Relaxed structures: Ta3Ru on amorphous Al2O3

The learned potential PET-MAD made the oxide and the electrode by melting and quenching. DFT then relaxed the atoms toward forces of 0.1 eV/Å.

A periodic stack of oxide and electrode (Al58O87Ru18Ta53), relaxed in r2SCAN:
216
Lattice="10.5 0 0 0 10.5 0 0 0 26.5293" pbc="T T T"
Al 9.801 3.291 0.485
O 6.884 5.612 0.597
O 1.701 5.818 0.561
Al 0.082 6.299 0.779
O 4.204 1.536 1.207
O 1.069 3.132 1.154
O 8.969 1.874 1.343
O 3.921 4.475 1.262
O 6.628 0.139 1.444
O 6.35 3.116 1.42
O 2.41 9.481 1.389
O 9.713 4.872 1.494
Al 4.856 10.296 1.495
Al 9.83 0.299 1.613
Al 7.221 8.921 1.701
Al 7.285 1.689 1.877
O 5.434 8.562 1.925
Al 4.649 3.032 2.045
Al 2.586 5.407 1.979
O 0.178 7.602 2.006
Al 6.99 5.794 2.341
O 0.747 0.939 2.387
O 8.853 9.542 2.39
Al 1.725 8.271 2.491
O 7.764 7.364 2.566
O 2.966 7.045 2.652
Al 2.373 0.27 2.852
Al 1.153 2.727 2.885
Al 4.582 7.618 3.129
O 5.452 6.087 3.172
Al 9.338 7.872 3.222
O 4.143 10.356 3.215
O 7.702 4.429 3.299
Al 9.447 4.634 3.271
O 1.899 4.54 3.403
O 2.686 2.005 3.471
O 7.139 1.696 3.62
O 5.039 3.431 3.754
O 1.563 9.429 3.813
O 10.194 3.155 3.921
O 9.688 6.165 3.999
Al 6.794 3.29 4.448
Al 4.944 5.04 4.484
O 4.444 8.218 4.796
O 9.848 8.426 4.844
Al 4.633 9.985 4.914
O 9.223 0.488 5.091
Al 7.5 0.747 5.112
Al 0.317 9.932 5.14
Al 2.118 4.911 5.189
O 3.622 5.843 5.237
O 1.021 1.169 5.258
Al 2.607 1.89 5.256
Al 10.016 2.092 5.482
O 6.3 4.713 5.489
O 6.227 10.194 5.604
Al 9.909 6.824 5.659
O 3.516 0.526 5.83
O 7.378 2.367 5.929
O 0.947 5.939 6.002
O 2.544 3.423 6.061
Al 4.041 7.32 6.38
O 8.403 6.419 6.493
O 1.131 9.444 6.663
Al 6.873 5.53 6.926
O 5.589 6.819 7.174
O 3.949 8.941 7.25
Al 2.661 10.249 7.303
Ru 10.479 2.38 7.917
Ta 7.97 2.603 7.863
Ta 1.23 6.193 8.054
Ta 5.764 9.633 8.194
Ta 2.558 3.456 8.446
Ru 3.741 5.678 8.466
Ta 8.974 6.62 8.474
Ta 0.36 8.858 8.505
Ru 7.317 4.575 9.147
Ta 6.115 7.044 9.246
Ru 1.666 0.788 9.407
Ta 9.506 0.662 9.521
Ru 6.878 0.901 9.584
Ta 4.191 1.069 9.584
Ta 10.32 4.174 9.602
Ta 2.924 8.357 9.591
Ta 5.177 3.644 10.017
Ta 8.255 8.758 10.088
Ta 2.486 5.385 10.632
Ta 0.272 7.035 10.794
Ta 8.171 2.699 11.006
Ta 5.361 9.407 10.99
Ru 2.025 2.967 11.098
Ru 8.309 5.923 11.143
Ru 4.888 6 11.149
Ta 0.539 9.63 11.476
Ru 10.438 1.616 11.882
Ta 3.041 0.536 12.035
Ta 3.187 7.939 12.306
Ta 10.079 4.532 12.44
Ta 7.917 10.341 12.432
Ta 5.894 1.652 12.472
Ta 6.576 7.435 12.522
Ta 6.782 4.427 12.556
Ta 3.92 3.52 12.748
Ru 9.072 7.982 12.867
Ru 1.946 5.301 13.21
Ta 0.794 7.582 13.71
Ta 1.408 2.323 13.839
Ta 5.072 9.456 13.759
Ta 8.646 2.675 13.944
Ru 4.789 5.827 13.911
Ta 10.127 10.342 14.246
Ru 2.274 9.899 14.298
Ru 4.192 1.421 14.569
Ta 7.959 5.684 14.811
Ta 7.537 8.591 15.002
Ta 7.016 0.768 15.201
Ta 5.894 3.568 15.165
Ta 0.342 4.855 15.247
Ta 2.941 6.999 15.237
Ta 2.998 3.893 15.55
Ru 9.958 7.363 15.803
Ta 10.287 1.973 16.185
Ta 5.549 6.658 16.303
Ta 4.352 9.56 16.312
Ta 1.334 9.122 16.591
Ta 2.49 1.354 16.751
Ta 9.118 9.956 16.923
Ta 5.215 1.898 17.349
Ru 9.225 4.918 17.301
Ru 1.487 6.083 17.423
Ru 7.732 7.416 17.484
Ta 7.968 2.128 17.768
Ta 6.622 9.893 17.811
Ta 3.91 4.487 17.873
Ta 6.726 4.714 17.892
Ta 3.405 7.55 17.995
Ta 0.789 3.546 18.297
Ta 9.998 7.434 18.39
Ta 0.546 0.629 18.517
Al 3.119 1.947 19.442
O 2.585 3.697 19.461
Al 8.843 4.419 19.795
O 6.996 4.852 19.921
O 3.642 8.277 19.88
O 8.192 2.38 19.952
O 6.59 9.765 20.01
O 10.412 3.428 20.245
Al 2.28 5.31 20.223
Al 7.72 8.182 20.161
O 9.549 8.06 20.308
Al 6.987 1.07 20.441
Al 5.131 8.905 20.537
O 0.378 0.725 20.587
O 1.513 6.882 20.713
Al 5.684 5.663 20.768
O 6.074 7.395 20.769
O 3.962 5.409 20.895
Al 9.552 1.837 21.049
O 9.489 5.472 21.243
O 2.872 1.476 21.337
Al 10.396 6.994 21.402
Al 2.781 7.991 21.415
O 5.704 1.584 21.452
O 8.388 0.531 21.615
Al 1.522 0.436 21.894
O 1.743 4.626 21.93
O 1.637 9.166 22
O 4.405 9.452 21.994
Al 0.043 4.242 22.089
O 7.78 8.338 22.162
Al 4.29 1.885 22.353
O 6.147 5.587 22.53
O 9.951 2.656 22.578
Al 3.26 5.12 22.716
O 3.301 7 22.752
O 4.37 3.598 22.868
Al 8.283 9.856 22.921
Al 6.633 7.247 22.99
O 0.051 7.282 23.144
O 7.349 3.065 23.511
Al 5.958 4.121 23.485
Al 5.112 9.826 23.55
O 0.835 0.281 23.554
Al 0.849 8.888 23.611
O 9.852 4.776 23.794
O 6.79 10.371 23.763
O 4.328 0.929 23.914
O 5.362 8.086 24.024
Al 9.164 3.141 24.197
O 9.459 9.232 24.172
Al 9.428 6.385 24.264
Al 7.137 1.495 24.352
O 7.634 6.716 24.435
O 3.115 5.433 24.499
Al 3.648 7.211 24.512
O 8.853 1.302 24.552
O 2.264 8.556 24.869
Al 10.495 0.784 25.065
O 5.651 4.505 25.188
O 0.193 2.646 25.436
O 6.164 2.002 25.689
O 3.386 2.998 25.687
Al 4.462 1.494 25.754
Al 9.058 8.724 25.835
O 1.748 0.754 25.927
O 8.475 3.7 25.883
Al 3.991 4.837 25.91
Al 6.444 6.91 25.921
O 9.863 7.087 25.883
O 4.625 6.718 26.004
Al 1.811 2.495 26.21
Al 2.619 9.751 26.172
O 4.343 10.164 26.193
Al 6.794 3.855 26.378
O 7.454 8.377 26.51
O 9.955 10.127 26.488

A periodic stack of oxide and electrode (Al58O87Ru18Ta53), relaxed in r2SCAN:
216
Lattice="10.5 0 0 0 10.5 0 0 0 27.2399" pbc="T T T"
O 5.897 3.669 0.313
Al 2.534 6.044 0.254
O 8.678 4.558 0.366
Al 0.02 0.639 0.506
Al 5.439 1.971 0.547
O 6.099 6.162 0.521
O 3.686 1.541 0.614
O 2.646 4.35 0.668
Al 3.227 10.292 0.747
Al 2.394 2.727 0.926
O 1.401 9.993 0.855
O 0.711 6.271 1.077
Al 0.799 8.095 1.13
Al 5.369 7.743 1.16
Al 7.111 4.882 1.3
O 9.418 8.342 1.291
Al 9.812 5.358 1.503
O 3.723 6.926 1.516
O 4.655 9.551 1.532
O 9.882 1.331 1.992
O 5.904 1.495 2.19
O 8.32 6.118 2.225
O 2.05 2.508 2.655
O 10.47 4.257 2.686
O 6.325 7.904 2.656
Al 8.191 8.136 2.69
O 7.795 9.956 2.707
Al 5.984 10.216 2.672
O 1.528 8.114 2.835
Al 0.287 2.555 2.944
O 6.885 4.204 2.928
Al 2.923 6.939 3.116
Al 8.977 0.658 3.494
Al 6.194 2.674 3.546
O 2.374 5.328 3.528
Al 2.826 3.643 3.873
Al 7.783 5.601 3.952
O 7.666 1.8 4.161
O 4.46 2.993 4.234
O 5.395 9.826 4.247
Al 0.565 5.149 4.292
O 8.416 7.436 4.281
O 10.264 1.757 4.369
Al 5.733 7.868 4.417
Al 0.736 8.556 4.385
O 9.901 9.761 4.374
O 3.919 7.536 4.492
O 9.288 4.976 4.747
O 6.231 6.12 4.804
O 1.387 3.657 5.022
O 0.723 6.839 5.011
O 1.914 9.29 5.508
Al 0.53 2.316 5.895
O 7.17 3.881 5.936
O 6.618 8.555 5.87
O 5.848 1.496 5.971
Al 7.632 2.12 5.975
Al 8.146 7.736 6.025
Al 3.237 8.193 6.002
Al 5.763 10.168 6.002
Al 4.447 2.582 6.131
Al 9.772 10.125 6.201
Al 8.841 4.582 6.427
O 8.227 0.443 6.483
O 2.901 1.738 6.462
O 4.499 4.316 6.535
Al 6.094 5.294 6.481
O 9.427 2.856 6.553
O 9.762 8.365 6.564
O 0.572 0.694 6.659
O 4.171 9.561 6.667
O 7.94 6.18 6.796
Al 2.295 0.055 6.925
Al 0.514 7.017 6.851
O 2.267 7.252 7.163
O 10.357 5.414 7.299
Ta 7.478 0.361 8.497
Ta 4.204 4.536 8.561
Ta 2.699 2.241 8.709
Ta 9.59 2.795 8.72
Ta 8.867 5.87 8.83
Ta 4.967 9.625 8.822
Ta 5.843 6.901 9.137
Ta 2.45 7.842 9.142
Ta 1.101 4.557 9.239
Ta 7.003 3.904 9.323
Ru 2.624 10.253 9.528
Ru 8.275 8.76 9.624
Ta 5.252 1.843 9.698
Ta 0.089 9.757 9.88
Ru 2.963 6 10.63
Ta 0.117 6.938 10.723
Ta 8.767 1.204 10.82
Ta 0.887 2.199 10.961
Ta 9.145 4.226 11.124
Ta 7.553 6.679 11.229
Ta 6.647 9.791 11.215
Ta 3.314 3.361 11.319
Ta 5.451 4.963 11.377
Ta 4.562 8.019 11.409
Ta 1.851 9.005 11.933
Ta 3.778 0.733 12.022
Ta 6.49 2.264 12.107
Ru 1.036 4.747 12.151
Ta 9.242 8.753 12.411
Ru 0.582 0.588 12.848
Ru 8.441 0.455 13.283
Ta 3.345 5.663 13.345
Ru 9.641 3.043 13.45
Ta 9.187 5.94 13.395
Ru 0.954 7.208 13.437
Ta 6.382 7.461 13.646
Ta 6.721 4.657 13.812
Ta 1.795 2.749 13.916
Ru 3.61 8.371 13.882
Ta 5.725 10.358 13.855
Ta 4.583 2.618 14.248
Ta 0.475 9.463 14.697
Ta 7.347 2.139 14.821
Ru 0.862 5.03 14.831
Ta 3.086 0.139 14.969
Ru 4.767 6.21 15.522
Ta 8.042 9.728 15.451
Ta 10.027 1.469 15.717
Ru 7.472 6.319 15.797
Ta 8.983 4.305 15.869
Ta 9.871 7.21 15.883
Ta 2.238 7.679 16.019
Ta 5.305 8.566 16.124
Ta 3.109 4.66 16.198
Ta 5.599 0.701 16.576
Ta 5.877 3.797 16.594
Ru 1.172 3.043 16.763
Ru 1.601 0.282 16.977
Ta 3.543 2.113 17.219
Ru 8.085 1.747 17.43
Ru 7.767 8.272 17.503
Ta 0.868 5.629 17.593
Ta 10.064 9.551 17.567
Ru 3.489 7.004 18.118
Ta 3.517 9.611 18.182
Ta 6.057 6.545 18.261
Ta 9.853 3.267 18.463
Ru 7.437 4.377 18.525
Ta 9.12 6.346 18.769
Ta 7.431 10.286 18.874
Ta 5.959 2.207 19.017
O 3.039 10.088 19.939
Al 1.702 6.491 19.965
O 10.458 2.465 20.246
O 6.174 7.258 20.225
O 0.21 9.783 20.521
Al 9.784 0.842 20.6
Al 4.411 7.308 20.577
O 8.333 10.214 20.639
Al 6.043 4.566 20.657
O 9.016 7.19 20.7
O 1.807 4.94 20.831
O 5.484 2.783 20.903
O 4.482 5.435 21.029
Al 1.883 9.383 21.004
Al 0.739 3.616 21.38
Al 7.395 6.921 21.434
O 1.695 7.607 21.448
Al 9.262 8.837 21.403
Al 3.245 4.441 21.843
O 4.285 8.492 21.873
O 2.204 2.901 22.063
O 6.928 5.361 22.157
O 6.61 0.62 22.349
O 9.698 1.134 22.463
O 10.172 4.264 22.541
O 7.599 8.322 22.478
Al 5.467 2.05 22.558
O 2.05 10.15 22.582
O 10.013 9.115 22.996
Al 8.069 1.404 23.104
O 4.364 3.497 23.086
Al 2.046 7.066 23.127
Al 3.809 9.583 23.148
O 4.147 0.947 23.263
O 7.031 2.825 23.339
O 2.89 5.541 23.297
Al 6.791 9.627 23.288
Al 0.548 0.091 23.465
Al 2.867 2.161 23.509
Al 7 4.548 23.727
Al 10.169 5.153 23.96
O 0.45 6.754 23.984
O 2.899 8.255 24.138
O 1.266 1.538 24.271
O 5.404 9.369 24.329
O 7.892 0.123 24.414
Al 3.855 4.66 24.514
Al 10.097 8.253 24.522
O 8.466 5.027 24.614
O 5.688 4.818 24.912
O 2.879 3.228 25.059
O 0.736 9.542 25.103
O 0.204 4.207 25.434
Al 1.235 2.777 25.511
Al 2.265 8.828 25.646
O 8.928 7.889 25.696
O 8.641 2.395 25.778
Al 7.895 0.913 25.98
Al 9.007 4.022 25.981
Al 5.436 9.746 26.042
O 3.715 5.717 26.089
O 3.655 9.746 26.342
O 6.165 0.863 26.552
Al 5.285 5.107 26.613
O 1.9 7.71 26.921
O 9.008 10.467 26.991
O 1.025 2.05 27.148
O 6.526 8.721 27.103
Al 8.404 8.748 27.057

A periodic stack of oxide and electrode (Al58O87Ru18Ta53), relaxed in r2SCAN:
216
Lattice="10.5 0 0 0 10.5 0 0 0 27.3104" pbc="T T T"
O 10.47 7.487 0.017
O 4.743 2.54 0.247
O 6.937 4.262 0.319
O 6.113 10.424 0.272
Al 6.024 8.728 0.411
O 0.705 1.695 0.499
Al 0.899 3.477 0.535
O 4.241 5.562 0.51
Al 5.3 4.177 0.771
O 7.721 8.134 0.756
Al 5.818 1.334 1.133
Al 2.603 5.382 1.085
O 0.684 9.642 1.141
Al 8.106 3.554 1.331
O 9.858 4 1.281
O 4.692 8.304 1.413
O 7.558 1.86 1.617
O 2.398 3.675 1.591
Al 0.483 7.951 1.788
O 1.808 6.695 1.92
Al 0.981 0.656 1.956
O 9.466 6.953 2.416
O 5.106 4.042 2.577
Al 7.842 7.731 2.607
Al 8.304 0.702 2.733
O 2.507 1.001 2.69
O 4.901 1.396 2.667
Al 3.499 2.725 2.685
Al 9.683 5.204 2.68
O 8.033 4.511 2.875
O 6.309 6.724 2.864
O 10.066 0.851 2.987
Al 4.736 7.643 2.976
O 7.757 9.523 2.97
Al 6.392 5.011 3.428
Al 3.885 0.238 3.553
O 0.652 5.048 3.619
O 0.956 8.188 3.73
Al 1.789 6.562 3.773
O 3.633 6.556 3.856
O 4.503 9.125 4.006
O 2.737 3.184 4.269
O 8.014 1.129 4.41
O 7.839 7.694 4.683
Al 10.022 1.007 4.824
Al 7.804 9.441 4.802
Al 1.226 3.919 4.925
O 10.268 2.766 4.978
O 3.783 0.842 5.195
O 6.714 5.119 5.177
Al 0.489 9.02 5.257
O 9.424 9.822 5.302
O 1.135 0.2 5.446
O 1.928 5.945 5.508
O 5.657 2.554 5.553
Al 3.853 2.693 5.626
Al 3.742 6.132 5.689
Al 6.899 1.374 5.763
Al 4.847 9.132 5.804
O 6.421 10.085 5.774
O 4.227 4.485 5.905
O 9.331 5.54 5.86
Al 7.772 6.405 5.871
O 4.96 7.379 6.188
Al 9.379 3.677 6.317
Al 2.539 0.504 6.529
Al 5.903 4.128 6.466
O 8.127 2.341 6.631
O 0.705 7.894 6.552
O 0.703 4.187 6.674
Al 0.424 6.092 6.747
O 3.369 9.379 6.802
O 2.729 2.267 6.951
O 7.291 6.739 7.536
Ta 2.266 7.726 8.048
Ta 5.267 6.952 8.434
Ta 8.055 2.748 8.656
Ta 0.138 4.011 8.666
Ta 3.001 2.117 9.004
Ta 3.685 9.882 8.962
Ta 5.618 3.927 9.106
Ta 7.906 5.848 9.269
Ta 3.247 5.25 9.563
Ru 8.405 10.246 9.566
Ta 0.752 9.231 9.731
Ta 5.528 1.142 9.988
Ta 10.37 1.468 9.962
Ta 0.735 6.371 10.036
Ta 6.372 8.702 10.597
Ta 3.392 7.962 10.741
Ta 1.548 3.609 11.021
Ta 9.246 3.95 11.041
Ta 9.043 7.841 11.047
Ta 5.497 5.896 11.116
Ta 2.324 0.439 11.388
Ru 6.748 3.59 11.415
Ta 7.859 1.083 11.507
Ta 4.248 3.083 11.671
Ru 9.886 10.151 12.014
Ru 4.834 10.325 12.169
Ta 2.909 5.895 12.43
Ta 0.906 8.057 12.457
Ta 0.135 2.103 12.752
Ta 7.714 6.296 12.803
Ru 5.115 7.625 13.034
Ta 10.447 5.308 13.089
Ru 7.258 9.233 13.239
Ta 8.201 3.491 13.574
Ru 2.197 3.846 13.668
Ta 2.978 9.006 13.701
Ta 6.152 1.425 13.773
Ta 3.222 1.616 13.865
Ta 5.35 4.537 13.96
Ru 8.81 0.935 14.187
Ru 0.895 10.476 14.271
Ta 9.364 8.425 14.469
Ru 1.408 6.248 14.958
Ta 6.785 7.276 15.2
Ta 4.957 9.66 15.283
Ta 0.043 3.008 15.426
Ta 3.924 6.754 15.364
Ta 8.815 5.389 15.6
Ru 4.992 1.978 16.02
Ta 2.873 3.981 16.069
Ta 1.058 8.499 16.119
Ta 7.463 10.179 16.065
Ta 7.596 2.602 16.188
Ta 2.506 0.674 16.492
Ru 9.982 0.466 16.596
Ta 5.608 4.847 16.789
Ta 0.457 5.599 17.245
Ta 8.924 8.012 17.429
Ta 5.827 7.765 17.625
Ta 3.265 8.58 17.605
Ru 1.23 2.701 17.757
Ru 7.926 5.774 17.952
Ta 5.423 0.267 18.063
Ta 9.417 3.435 18.175
Ta 3.158 5.726 18.266
Ta 3.898 2.796 18.36
Ru 6.329 3.033 18.422
Ta 0.586 10.084 18.621
Ru 0.588 7.562 18.819
Ru 2.949 0.453 18.927
Ru 5.379 5.76 19.202
O 5.953 0.209 20.136
O 9.062 3.534 20.248
Al 7.574 4.52 20.181
O 2.483 5.163 20.389
Al 4.744 9.538 20.787
O 0.256 10.21 20.754
O 6.465 3.045 20.924
O 0.903 2.558 21.01
O 1.627 7.412 21.036
O 3.405 2.708 21.108
Al 8.982 6.994 21.103
Al 6.834 1.302 21.203
Al 3.304 6.523 21.169
O 4.429 7.843 21.166
Al 1.634 9.141 21.173
O 3.047 10.242 21.177
O 8.585 1.101 21.292
Al 2.203 1.322 21.306
Al 2.001 3.868 21.378
O 8.406 8.58 21.445
Al 9.713 2.485 21.467
O 7.7 5.731 21.519
Al 4.881 3.497 21.627
O 4.979 5.262 21.635
Al 9.248 10.005 21.767
O 5.253 9.565 22.496
O 10.012 6.6 22.616
Al 6.404 5.561 22.726
O 6.306 1.267 22.867
O 1.236 8.999 22.912
O 1.7 1.149 23.049
O 3.048 6.829 22.996
Al 1.256 7.216 22.958
Al 4.462 8.033 23.054
O 9.915 2.924 23.17
O 1.963 4.013 23.172
O 4.692 3.336 23.381
O 9.497 10.323 23.52
O 6.016 7.077 23.57
O 7.078 4.125 23.664
Al 0.762 10.367 23.955
Al 5.467 10.461 23.972
Al 1.134 2.539 24.061
Al 6.171 2.534 24.099
Al 8.661 3.492 24.296
Al 3.394 4.122 24.291
Al 9.623 6.323 24.361
O 4.151 9.13 24.576
O 0.8 6.776 24.688
O 6.976 9.726 24.708
Al 8.437 0.302 24.904
O 7.848 2.017 24.919
Al 6.821 7.965 24.863
O 5.108 1.381 25.046
O 9.411 4.79 25.099
O 0.317 1.369 25.176
O 4.174 5.345 25.176
O 8.5 7.489 25.246
O 2.643 2.836 25.329
O 1.241 9.554 25.488
Al 2.948 9.273 25.874
Al 3.805 1.724 26.177
Al 4.342 6.58 26.332
Al 1.23 6.724 26.347
O 5.765 7.649 26.274
O 9.246 10.064 26.383
O 2.83 7.545 26.479
Al 0.473 0.261 26.623
O 3.093 0.27 26.752
Al 8.994 8.315 26.811
O 1.444 5.071 27.063

A periodic stack of oxide and electrode (Al58O87Ru18Ta53), relaxed in r2SCAN:
216
Lattice="10.5 0 0 0 10.5 0 0 0 28.1437" pbc="T T T"
O 8.093 9.789 0.027
O 7.323 1.896 0.109
O 5.118 0.136 0.242
O 4.742 2.892 0.241
Al 9.251 5.415 0.322
O 5.695 7.71 0.328
Al 2.049 5.743 0.497
Al 4.485 9.008 0.583
Al 6.829 0.305 0.672
O 8.65 3.797 0.732
Al 9.839 9.892 0.795
O 10.058 1.199 0.912
O 0.384 5.193 0.915
O 8.175 6.578 0.895
Al 6.391 3.362 0.964
O 1.19 9.804 1.119
Al 1.394 1.057 1.203
O 2.148 7.337 1.352
Al 6.618 6.656 1.573
Al 8.991 2.41 1.739
O 5.734 5.004 1.79
O 2.509 4.728 2.078
O 3.858 9.205 2.223
O 6.537 10.098 2.324
O 2.484 1.562 2.411
O 9.333 9.451 2.385
O 7.293 2.453 2.51
Al 0.762 4.502 2.546
Al 4.139 5.001 2.74
O 10.425 2.883 2.761
Al 2.798 7.889 2.86
O 6.777 7.564 3.108
O 4.097 6.705 3.223
Al 5 9.98 3.347
Al 7.797 9.185 3.354
Al 3.366 2.238 3.713
O 4.864 1.187 3.788
Al 10.475 9.265 3.766
O 0.089 5.276 3.884
Al 6.641 1.687 4.002
O 4.251 3.788 4.033
O 1.5 8.298 4.037
Al 5.444 7.258 4.295
Al 0.279 2.132 4.378
O 7.653 0.263 4.497
O 0.024 0.369 4.511
O 9.038 8.45 4.459
O 1.946 2.732 4.743
O 5.037 8.885 4.662
O 9.312 2.403 5.322
O 6.504 2.884 5.263
O 5.725 5.807 5.261
O 2.427 5.862 5.359
Al 10.093 5.279 5.513
Al 5.182 4.058 5.721
Al 1.614 7.34 5.675
Al 8.948 0.627 5.765
Al 2.263 4.209 5.825
O 8.431 4.914 5.904
O 10.396 6.933 6.126
Al 9.04 8.069 6.13
Al 7.934 3.161 6.397
O 0.605 4.176 6.499
Al 7.06 5.877 6.478
O 7.4 7.619 6.563
O 3.689 3.711 6.773
O 9.422 9.65 6.778
O 2.155 8.398 6.923
O 8.005 1.461 7.13
O 6.352 4.34 7.189
O 0.319 1.595 7.935
Al 0.198 3.438 8.09
Ta 6.442 7.931 8.52
Al 9.544 9.362 8.566
Ta 2.257 8.417 8.812
Ta 3.119 3.669 8.929
Ta 8.811 1.525 8.979
Ta 6.172 5.281 8.993
Ta 1.393 0.636 9.337
Ru 3.737 5.992 9.499
Ta 0.963 5.752 9.647
Ta 8.629 4.02 9.823
Ta 8.399 6.728 10.048
Ru 4.518 8.772 10.202
Ta 5.007 0.716 10.369
Ta 7.608 9.497 10.482
Ta 5.19 3.577 10.66
Ta 0.422 3.107 10.879
Ta 0.011 8.521 10.858
Ru 10.395 0.5 11.302
Ta 7.348 1.67 11.434
Ta 5.74 7.052 11.408
Ta 2.757 1.979 11.541
Ta 2.397 7.164 11.515
Ta 2.642 9.862 11.734
Ta 2.704 4.608 11.876
Ta 7.194 4.826 12.124
Ta 10.23 5.785 12.178
Ru 9.028 2.945 12.683
Ru 8.276 7.601 12.773
Ta 6.006 9.832 12.835
Ta 5.314 2.524 13.148
Ru 4.549 5.479 13.263
Ta 8.927 10.149 13.273
Ru 0.659 8.562 13.359
Ru 0.89 3.626 13.639
Ta 3.816 8.129 13.598
Ta 1.065 0.876 13.766
Ru 3.637 0.686 14.206
Ta 1.695 6.066 14.411
Ta 6.379 6.984 14.388
Ta 8.553 4.674 14.455
Ta 3.159 3.392 14.57
Ta 7.375 1.361 14.739
Ru 6.025 4.234 15.144
Ru 9.839 2.174 15.236
Ta 9.643 7.407 15.173
Ru 7.599 8.995 15.384
Ta 1.919 8.888 15.594
Ta 4.886 9.633 15.732
Ru 10.436 4.626 16.008
Ta 3.981 6.416 15.973
Ta 10.012 10.412 16.219
Ta 5.156 2.149 16.383
Ta 2.361 1.069 16.571
Ta 7.695 5.947 16.683
Ta 8.111 2.949 17.091
Ta 2.315 4.069 17.102
Ru 1.263 6.859 17.161
Ta 7.113 0.141 17.41
Ta 5.362 4.737 17.744
Ta 5.739 7.892 17.76
Ta 8.792 8.4 17.939
Ru 0.155 2.594 18.024
Ru 3.333 8.552 17.997
Ta 9.878 5.498 18.244
Ta 4.407 0.259 18.402
Ta 0.886 8.986 18.706
Ta 3.011 6.147 18.781
Ru 6.337 1.984 18.866
Ru 7.292 6.474 19.021
Ta 9.455 0.6 19.058
Ta 3.984 3.03 19.228
Ta 1.933 1.199 19.393
Al 0.8 4.087 20.091
O 10.078 5.484 20.328
Al 9.565 7.246 20.357
O 2.19 5.313 20.519
O 0.601 8.209 20.649
O 9.375 0.558 21.183
O 4.179 3.606 21.188
O 2.357 0.858 21.501
O 0.829 2.96 21.534
O 6.701 5.607 21.727
O 8.624 7.917 21.844
Al 2.737 2.602 21.924
Al 9.798 2.139 21.985
Al 5.144 4.796 22.055
O 8.561 3.303 22.161
Al 2.487 5.529 22.209
Al 1.315 8.328 22.198
Al 9.071 9.632 22.235
O 2.985 8.819 22.35
Al 3.461 0.074 22.615
O 4.1 6.179 22.575
Al 7.285 7.051 22.625
Al 7.562 4.433 22.852
O 1.352 6.68 22.918
O 2.524 3.986 23.092
O 0.133 9.289 23.129
O 3.874 1.756 23.241
O 5.956 3.75 23.327
O 6.024 8.06 23.298
Al 4.205 7.872 23.364
O 7.85 10.092 23.43
O 9.827 1.642 23.733
O 7.928 5.888 23.883
O 4.471 9.856 23.902
Al 6.242 9.734 24.224
Al 5.246 2.359 24.257
O 10.238 4.732 24.523
Al 0.857 6.079 24.512
Al 8.377 0.945 24.678
O 6.509 1.156 24.703
Al 10.229 3.004 24.844
Al 2.72 3.738 24.816
Al 0.119 9.18 24.903
O 3.421 7.818 24.999
O 10.255 7.36 25.082
O 2.327 5.39 25.155
O 1.442 2.571 25.34
Al 8.866 6.13 25.386
O 4.325 3.381 25.507
O 1.548 10.013 25.491
O 9.167 9.998 25.579
Al 3.864 9.443 25.737
O 8.818 2.437 25.817
O 5.718 9.042 25.902
O 3.801 0.766 26.082
Al 2.032 1.062 26.108
O 5.052 6.128 26.241
O 7.83 7.429 26.245
Al 3.223 6.463 26.258
O 9.008 5.011 26.749
Al 6.095 7.461 26.676
Al 8.717 8.831 26.859
Al 4.843 4.36 27.031
Al 8.106 3.354 27.163
O 1.712 6.884 27.151
O 6.562 4.177 27.381
O 3.275 8.937 27.456
O 3.341 5.101 27.616
O 10.285 8.67 27.647
Al 4.056 1.419 27.772
O 2.227 1.475 27.835
Al 1.575 8.403 28.103
